Relaxed surfaces of KZrScTaN4 (R3m)

Miller indices refer to the conventional cell with roughly a = 3.2 Å, c = 34.5 Å. A slab's termination, or an adsorbate's site, needn't be the most stable one. Unless it was free, the lattice is the bulk crystal's, which may come from another functional.

A (01-18) slab (5 K, 20 N, 5 Sc, 5 Ta and 5 Zr atoms), relaxed in r2SCAN with the first 8 atoms held:
40
Lattice="3.199 0 0 0 13.7421 0 0 0 25.6101" pbc="T T F"
N 0 1.042 12.452
N 0 11.708 12.681
Zr 1.599 13.433 12.685
K 1.599 3.327 12.813
N 0 8.512 12.833
Sc 1.599 10.147 12.781
Ta 1.599 6.956 12.937
N 0 5.586 13.158
K 1.599 6.285 7.547
N 0 3.936 7.631
Zr 1.599 2.703 7.911
N 0 0.805 8.06
Sc 1.599 13.112 8.192
N 0 11.384 8.293
N 0 8.612 8.481
Ta 1.599 9.887 8.592
N 1.599 2.564 10.025
Zr 0 1.233 10.298
K 0 4.84 10.321
N 1.599 13.197 10.36
Sc 0 11.683 10.515
N 1.599 9.993 10.573
Ta 0 8.303 10.705
N 1.599 7.042 10.753
N 1.599 13.283 14.84
K 0 1.77 15.146
Sc 0 8.587 15.052
N 1.599 10.225 15.115
Zr 0 11.958 15.104
Ta 0 5.551 15.165
N 1.599 7.028 15.203
N 1.599 4.064 15.443
Zr 1.599 10.256 17.233
N 0 11.661 17.235
Ta 1.599 3.937 17.364
N 0 5.568 17.417
Sc 1.599 7.114 17.359
N 0 8.658 17.372
N 0 2.798 17.71
K 1.599 0.207 17.889

A (0001) slab (2 K, 8 N, 2 Sc, 2 Ta and 2 Zr atoms), relaxed in r2SCAN with the first 6 atoms held:
16
Lattice="3.199 0 0 0 5.5408 0 0 0 27.1474" pbc="T T F"
N 0 0 12.162
N 1.599 2.77 12.162
Sc 1.599 0.923 13.513
Sc 0 3.694 13.513
N 0 1.847 14.776
N 1.599 4.617 14.776
K 0 5.506 7.852
N 1.599 0.924 9.874
N 0 3.717 9.917
Ta 0 1.738 10.86
Ta 1.599 4.477 10.874
Zr 1.599 2.784 16.228
Zr 0 5.534 16.308
N 0 3.672 17.209
N 1.599 0.949 17.26
K 0 1.916 19.232

A (0 1 -1 11) slab (10 K, 40 N, 10 Sc, 10 Ta and 10 Zr atoms), relaxed in r2SCAN with the first 30 atoms held:
80
Lattice="6.3979 0 0 1.5995 15.4095 0 0 0 25.9761" pbc="T T F"
N 3.199 6.487 11.003
N 6.398 6.487 11.003
N 3.199 9.563 11.243
N 6.398 9.563 11.243
Zr 1.599 8.191 11.269
Zr 4.798 8.191 11.269
K 1.599 11.766 11.946
K 4.798 11.766 11.946
N 3.199 13.946 12.63
N 6.398 13.946 12.63
Ta 1.599 15.335 12.619
Ta 4.798 15.335 12.619
N 1.599 1.478 12.752
N 4.798 1.478 12.752
Sc 3.199 3.102 12.948
Sc 6.398 3.102 12.948
N 1.599 4.661 13.086
N 4.798 4.661 13.086
N 1.599 7.737 13.326
N 4.798 7.737 13.326
Zr 3.199 6.365 13.352
Zr 6.398 6.365 13.352
K 3.199 9.94 14.03
K 6.398 9.94 14.03
N 1.599 12.12 14.713
N 4.798 12.12 14.713
Ta 3.199 13.508 14.702
Ta 6.398 13.508 14.702
N 1.599 15.062 14.835
N 4.798 15.062 14.835
K 6.398 0.466 7.473
N 1.584 2.268 8.492
N 4.814 2.268 8.492
N 1.58 5.03 8.694
N 4.818 5.03 8.694
Ta 3.199 3.432 8.756
Ta 6.398 3.593 8.787
Sc 3.199 6.741 8.851
Sc 6.398 6.765 8.858
N 1.603 8.179 8.962
N 4.794 8.178 8.962
N 1.6 11.326 9.104
N 4.798 11.312 9.113
Zr 3.198 10.052 9.179
Zr 6.399 10.057 9.18
K 3.235 13.554 9.585
K 6.362 13.556 9.593
N 6.398 0.34 10.433
N 3.199 0.345 10.508
Ta 1.601 1.604 10.605
Ta 4.797 1.605 10.604
N 3.199 3.298 10.738
N 6.398 3.296 10.747
Sc 1.605 4.961 10.943
Sc 4.793 4.961 10.943
Sc 1.593 1.21 14.947
Sc 4.805 1.21 14.947
N 3.199 2.813 15.237
N 6.398 2.824 15.264
N 6.398 5.9 15.435
Zr 1.597 4.554 15.541
Zr 4.801 4.553 15.541
N 3.199 5.911 15.477
K 1.575 8.026 16.387
K 4.823 8.024 16.386
Ta 1.599 11.661 16.608
Ta 4.798 11.656 16.608
N 3.199 10.485 16.762
N 6.398 10.487 16.758
N 3.199 13.275 16.837
N 6.398 13.275 16.838
Sc 1.6 14.835 17.003
Sc 4.799 14.816 16.998
N 1.594 0.902 17.241
N 4.804 0.902 17.241
Zr 3.199 2.477 17.321
Zr 6.398 2.544 17.374
N 1.625 3.861 17.554
N 4.773 3.861 17.554
K 3.199 5.532 18.858
